Relaxed point defects in PtTa5Zn2 (P-4m2)

Each is one defect in a periodic cell, named by the atoms that it adds and removes. Nearby atoms may have rearranged, and its site needn't be the most stable one. Unless it was free, the lattice is the bulk crystal's, which may come from another functional.

One Zn vacancy (Pt8Ta40Zn15), relaxed in r2SCAN:
63
Lattice="0 0 10.2222 0 -10.178 -5.1111 10.178 0 5.1111" pbc="T T T"
Ta 5.086 -10.174 -2.55
Ta 0 -10.101 -2.539
Ta 0 -5.166 -2.539
Ta 2.512 -8.888 -1.283
Ta 2.512 -6.379 -1.283
Pt 0 -10.151 0
Pt 0 -5.116 0
Pt 0 -0.013 0.004
Ta 1.285 -7.633 1.253
Ta 3.804 -7.633 1.28
Ta 6.38 -7.633 1.288
Ta 8.897 -7.633 1.253
Zn 2.544 -5.083 1.305
Zn 7.634 -5.089 1.296
Ta 1.287 -2.527 1.289
Ta 3.803 -2.544 1.29
Zn 2.544 0 1.296
Ta 5.092 -10.174 2.561
Ta 0 -5.071 2.552
Ta 5.092 -5.093 2.561
Ta 2.544 -8.892 3.821
Ta 7.665 -8.888 3.828
Zn 0 -7.633 3.788
Zn 5.1 -7.633 3.818
Ta 2.544 -6.375 3.821
Ta 7.665 -6.379 3.828
Ta 2.54 -3.794 3.827
Ta 7.632 -3.815 3.841
Zn 0 -2.514 3.813
Zn 5.089 -2.544 3.815
Ta 2.546 -1.274 3.841
Ta 7.638 -1.295 3.827
Pt 0 -5.076 5.115
Pt 5.088 -5.079 5.115
Pt 5.09 -0.01 5.115
Ta 1.281 -7.633 6.364
Ta 3.798 -7.633 6.399
Ta 6.374 -7.633 6.392
Ta 8.893 -7.633 6.364
Zn 2.544 -5.089 6.407
Zn 7.634 -5.083 6.416
Ta 1.287 -2.562 6.4
Ta 3.803 -2.545 6.401
Ta 6.375 -2.544 6.401
Ta 8.891 -2.527 6.4
Zn 2.544 -0.006 6.416
Zn 7.634 0 6.407
Ta 5.086 -5.093 7.672
Ta 0 -0.018 7.663
Ta 7.634 -8.892 8.932
Zn 5.078 -7.633 8.929
Ta 7.634 -6.375 8.932
Ta 7.638 -3.794 8.939
Zn 0 -2.575 8.924
Zn 5.089 -2.544 8.926
Ta 2.54 -1.295 8.939
Ta 2.546 -3.815 8.952
Ta 7.632 -1.274 8.952
Pt 5.09 -5.079 10.226
Pt 5.088 -0.01 10.226
Ta 8.891 -2.562 11.511
Ta 6.375 -2.545 11.512
Zn 7.634 -0.006 11.527
